Relaxed surfaces of GdIn13Se21 (R3)

Miller indices refer to the conventional cell with roughly a = 10.7 Å, c = 29.0 Å. A slab's termination, or an adsorbate's site, needn't be the most stable one. Unless it was free, the lattice is the bulk crystal's, which may come from another functional.

A (0001) slab (2 Gd, 26 In and 42 Se atoms, net moment 14 μB), relaxed in r2SCAN+rVV10 with the first 28 atoms held:
70
Lattice="10.7329 0 0 -5.3665 9.295 0 0 0 31.9063" pbc="T T F"
Gd 0 0 13.026
In 6.885 1.333 13.085
In 3.078 2.666 13.085
In -0.806 4.007 13.071
In 6.136 5.296 13.085
In 2.299 6.593 13.071
In -1.493 7.99 13.071
Se 5.366 3.098 14.411
Se 1.496 4.396 14.397
Se -2.307 5.801 14.397
Se 0.811 8.393 14.397
Se 2.413 0.463 14.452
Se 9.125 1.858 14.452
Se 4.561 6.974 14.452
Se 0 0 17.485
Se 6.899 1.339 17.458
Se 3.076 2.65 17.458
Se -0.769 3.974 17.455
Se 6.124 5.306 17.458
Se 2.31 6.642 17.455
Se -1.541 7.974 17.455
In 1.533 4.427 18.626
In -2.299 5.754 18.626
In 0.766 8.409 18.626
In 2.305 0.451 18.666
In 9.189 1.771 18.666
In 5.366 3.098 18.668
In 4.605 7.073 18.666
Se 2.313 0.444 7.649
Se 9.191 1.781 7.649
Se 4.595 7.069 7.649
Se 5.366 3.098 7.682
Se 1.536 4.438 7.655
Se -2.291 5.745 7.655
Se 0.755 8.406 7.655
In 0.768 2.21 8.848
In -3.836 7.525 8.848
In 3.069 8.855 8.848
In 4.606 0.879 8.895
In 7.668 3.549 8.895
In 3.825 4.866 8.895
In 0 6.197 8.892
Se 4.587 0.899 11.411
Se 0.791 2.302 11.352
Se 7.661 3.523 11.411
Se 3.852 4.873 11.411
Se 0 6.197 11.407
Se -3.768 7.459 11.352
Se 2.977 8.829 11.352
Se 1.601 4.357 21.129
Se -2.394 5.73 21.129
Se 0.793 8.503 21.129
Se 2.291 0.424 21.184
Se 9.22 1.772 21.184
Se 5.366 3.098 21.183
Se 4.588 7.098 21.184
Gd 0 6.197 22.784
In 4.553 0.911 22.857
In 0.764 2.198 22.88
In 7.667 3.488 22.857
In 3.879 4.896 22.857
In -3.845 7.534 22.88
In 3.081 8.858 22.88
Se 0 0 24.179
Se 6.859 1.294 24.154
Se 3.057 2.708 24.154
Se -0.808 3.881 24.209
Se 6.183 5.293 24.154
Se 2.409 6.655 24.209
Se -1.602 8.054 24.209
